Relaxed structures from a DFT study of the etch step HBr(g) → Br (on 1 Zr) + H (on 1 O) (HBr splitting its H-Br bond, starting over Zr and O) on hydroxylated monoclinic ZrO2(-111), with 4.5 bridging OH per nm²

They can include metastable forms, forms that only their symmetry keeps from distorting, and reference structures, such as a clean host or a free molecule. Many lattices were held, and may come from another functional. Learned potentials proposed many of the starting structures, and made any amorphous part.

A slab (1 Br, 13 H, 78 O and 36 Zr atoms), relaxed in r2SCAN+rVV10 with the first 45 atoms held:
128
Lattice="11.9703 0 0 -4.9808 11.1149 0 0 0 25" pbc="T T F"
H 0.136 2.003 6.001
H 6.455 5.707 6.001
H 0.808 9.414 6
H 7.439 2.711 6.131
H 1.79 6.416 6.131
H -3.862 10.115 6.135
O -0.314 2.757 6.399
O 6.005 6.461 6.4
O 0.357 10.167 6.4
O 7.946 3.331 6.665
O 2.297 7.037 6.664
O -3.355 10.739 6.665
O 10.665 0.424 7.316
O 5.014 4.129 7.315
O -0.636 7.834 7.316
O 4.149 0.677 7.63
O 8.146 0.699 7.563
Zr 9.684 2.355 7.648
O -1.501 4.382 7.631
O 2.496 4.404 7.561
Zr 4.033 6.059 7.648
O -3.155 8.109 7.562
O 4.819 8.087 7.63
Zr -1.617 9.764 7.647
Zr 3.741 2.632 8.046
Zr -1.91 6.337 8.046
Zr 4.411 10.042 8.046
Zr 6.226 0.108 8.101
Zr 0.575 3.813 8.1
Zr 6.894 7.518 8.101
O 1.751 2.014 8.175
O 8.07 5.719 8.178
O 2.42 9.424 8.178
Zr 0.501 0.4 8.405
Zr 6.821 4.106 8.405
Zr 1.17 7.811 8.405
O 5.89 2.14 8.743
O 0.24 5.845 8.743
O 6.559 9.55 8.743
O -0.659 2.231 9.026
O 5.661 5.936 9.027
O 0.01 9.641 9.027
O 8.57 3.07 9.241
O 2.919 6.775 9.241
O -2.731 10.48 9.241
O 3.8 3.011 9.989
O -1.848 6.733 9.981
O 4.469 10.428 10
O 6.699 0.195 10.332
O 1.035 3.895 10.308
O 7.347 7.616 10.318
O 0.243 0.317 10.545
O 6.56 4.02 10.548
O 0.914 7.726 10.551
Zr 5.567 2.027 10.845
Zr -0.087 5.73 10.84
Zr 6.219 9.458 10.869
O 4.252 0.462 10.997
O -1.411 4.175 10.988
O 4.91 7.872 11.013
Zr -0.285 2.341 11.169
Zr 6.031 6.053 11.166
Zr 0.398 9.753 11.177
Zr 8.616 3.568 11.258
Zr 2.966 7.251 11.265
Zr -2.676 10.978 11.254
O 9.741 1.736 11.426
O 4.096 5.421 11.43
O -1.551 9.142 11.434
Zr 8.45 0.149 11.619
Zr 2.767 3.85 11.584
Zr -2.879 7.572 11.564
O 1.773 1.872 11.889
O 8.074 5.606 11.877
O 2.464 9.276 11.898
O 7.312 1.995 12.121
O 1.642 5.681 12.104
O -3.983 9.41 12.112
O 4.531 2.863 12.442
O -1.131 6.573 12.429
O 5.229 10.288 12.489
O -0.196 2.892 13.172
O 6.093 6.595 13.218
O 0.474 10.272 13.194
O 8.984 3.729 13.378
O 3.322 7.31 13.392
O -2.271 11.093 13.392
O 8.089 0.044 13.738
O 2.448 3.748 13.691
O -3.2 7.481 13.686
Zr 1.502 1.792 14.048
Zr 7.842 5.502 14.031
Zr 2.227 9.171 14.027
O 0.282 0.129 14.207
O 6.567 3.898 14.212
O 0.93 7.586 14.232
Zr 7.75 2.121 14.301
Zr 2.079 5.774 14.327
Zr -3.403 9.516 14.278
Zr 4.583 3.253 14.379
Zr -1.055 6.972 14.359
Zr 5.249 10.78 14.482
O 9.818 1.605 14.619
O -1.414 8.953 14.742
Zr -1.349 3.598 14.761
O 0.154 5.2 14.803
O 4.157 5.207 14.828
Zr 4.922 7.151 14.805
Zr -0.626 10.989 14.791
O 5.837 1.51 14.87
O 4.076 9.108 15.025
O 3.325 1.76 15.109
O -2.346 5.512 15.136
O 6.664 8.821 15.133
O 0.3 2.532 15.732
O 6.677 6.182 15.781
O 1.1 9.969 15.759
O 8.667 3.144 15.994
O 2.945 6.849 16.022
H 6.548 9.217 16.03
O -2.602 10.527 16.02
H -0.018 1.809 16.31
H 1.617 10.534 16.345
H 7.188 6.761 16.358
H 2.493 7.587 16.449
H 1.888 0.087 16.506
H 8.23 3.864 16.466
Br 5.826 10.978 17.233

A slab (1 Br, 13 H, 78 O and 36 Zr atoms), relaxed in r2SCAN+rVV10 with the first 45 atoms held:
128
Lattice="11.9703 0 0 -4.9808 11.1149 0 0 0 25" pbc="T T F"
H 0.136 2.003 6.001
H 6.455 5.707 6.001
H 0.808 9.414 6
H 7.439 2.711 6.131
H 1.79 6.416 6.131
H -3.862 10.115 6.135
O -0.314 2.757 6.399
O 6.005 6.461 6.4
O 0.357 10.167 6.4
O 7.946 3.331 6.665
O 2.297 7.037 6.664
O -3.355 10.739 6.665
O 10.665 0.424 7.316
O 5.014 4.129 7.315
O -0.636 7.834 7.316
O 4.149 0.677 7.63
O 8.146 0.699 7.563
Zr 9.684 2.355 7.648
O -1.501 4.382 7.631
O 2.496 4.404 7.561
Zr 4.033 6.059 7.648
O -3.155 8.109 7.562
O 4.819 8.087 7.63
Zr -1.617 9.764 7.647
Zr 3.741 2.632 8.046
Zr -1.91 6.337 8.046
Zr 4.411 10.042 8.046
Zr 6.226 0.108 8.101
Zr 0.575 3.813 8.1
Zr 6.894 7.518 8.101
O 1.751 2.014 8.175
O 8.07 5.719 8.178
O 2.42 9.424 8.178
Zr 0.501 0.4 8.405
Zr 6.821 4.106 8.405
Zr 1.17 7.811 8.405
O 5.89 2.14 8.743
O 0.24 5.845 8.743
O 6.559 9.55 8.743
O -0.659 2.231 9.026
O 5.661 5.936 9.027
O 0.01 9.641 9.027
O 8.57 3.07 9.241
O 2.919 6.775 9.241
O -2.731 10.48 9.241
O 3.796 3.011 9.988
O -1.846 6.729 9.982
O 4.466 10.434 9.997
O 6.694 0.199 10.33
O 1.034 3.897 10.31
O 7.348 7.603 10.317
O 0.24 0.321 10.544
O 6.563 4.015 10.549
O 0.918 7.731 10.55
Zr 5.562 2.028 10.844
Zr -0.085 5.736 10.84
Zr 6.22 9.448 10.861
O 4.246 0.465 11.001
O -1.408 4.172 10.998
O 4.912 7.869 11.015
Zr -0.282 2.339 11.163
Zr 6.036 6.041 11.169
Zr 0.392 9.76 11.171
Zr 8.62 3.56 11.264
Zr 2.969 7.257 11.265
Zr -2.684 10.976 11.263
O 4.088 5.424 11.417
O -1.551 9.143 11.428
O 9.747 1.732 11.451
Zr 8.447 0.15 11.623
Zr 2.767 3.857 11.583
Zr -2.878 7.577 11.567
O 1.761 1.88 11.896
O 8.102 5.581 11.879
O 2.449 9.292 11.907
O 7.302 1.994 12.128
O 1.646 5.691 12.106
O -3.989 9.41 12.089
O 4.521 2.865 12.438
O -1.114 6.59 12.428
O 5.205 10.272 12.471
O -0.218 2.895 13.183
O 6.094 6.521 13.194
O 0.457 10.283 13.201
O 9.01 3.674 13.409
O 3.332 7.337 13.391
O -2.306 11.083 13.393
O 2.44 3.754 13.696
O -3.201 7.47 13.67
O 8.146 0.081 13.753
Zr 7.843 5.498 14.023
Zr 2.187 9.199 14.034
Zr 1.506 1.786 14.051
O 0.256 0.167 14.185
O 6.558 3.897 14.186
Zr 7.691 2.126 14.319
Zr 2.123 5.794 14.327
O 0.939 7.6 14.261
Zr -3.536 9.503 14.303
Zr 4.566 3.263 14.374
Zr -1.06 7.011 14.355
Zr 5.303 10.563 14.483
Zr -1.284 3.688 14.735
O 0.167 5.222 14.788
O 4.185 5.215 14.788
Zr 4.963 7.212 14.789
O 6.507 8.846 14.764
O -1.458 8.958 14.761
Zr -0.695 10.963 14.79
O 5.825 1.524 14.871
O 9.849 1.562 14.898
O 3.315 1.753 15.112
O -2.328 5.53 15.122
O 3.979 9.098 15.1
O 0.323 2.588 15.74
O 6.711 6.245 15.762
O 1.053 9.988 15.76
H 9.858 1.488 15.881
O 8.577 3.164 16.013
O 2.989 6.811 16.035
O -2.695 10.52 16.014
H 0.054 1.882 16.361
H 7.206 6.822 16.355
H 1.558 10.539 16.369
H 1.764 0.034 16.531
H 8.118 3.851 16.511
H 2.554 7.562 16.455
Br 5.825 11.055 17.26
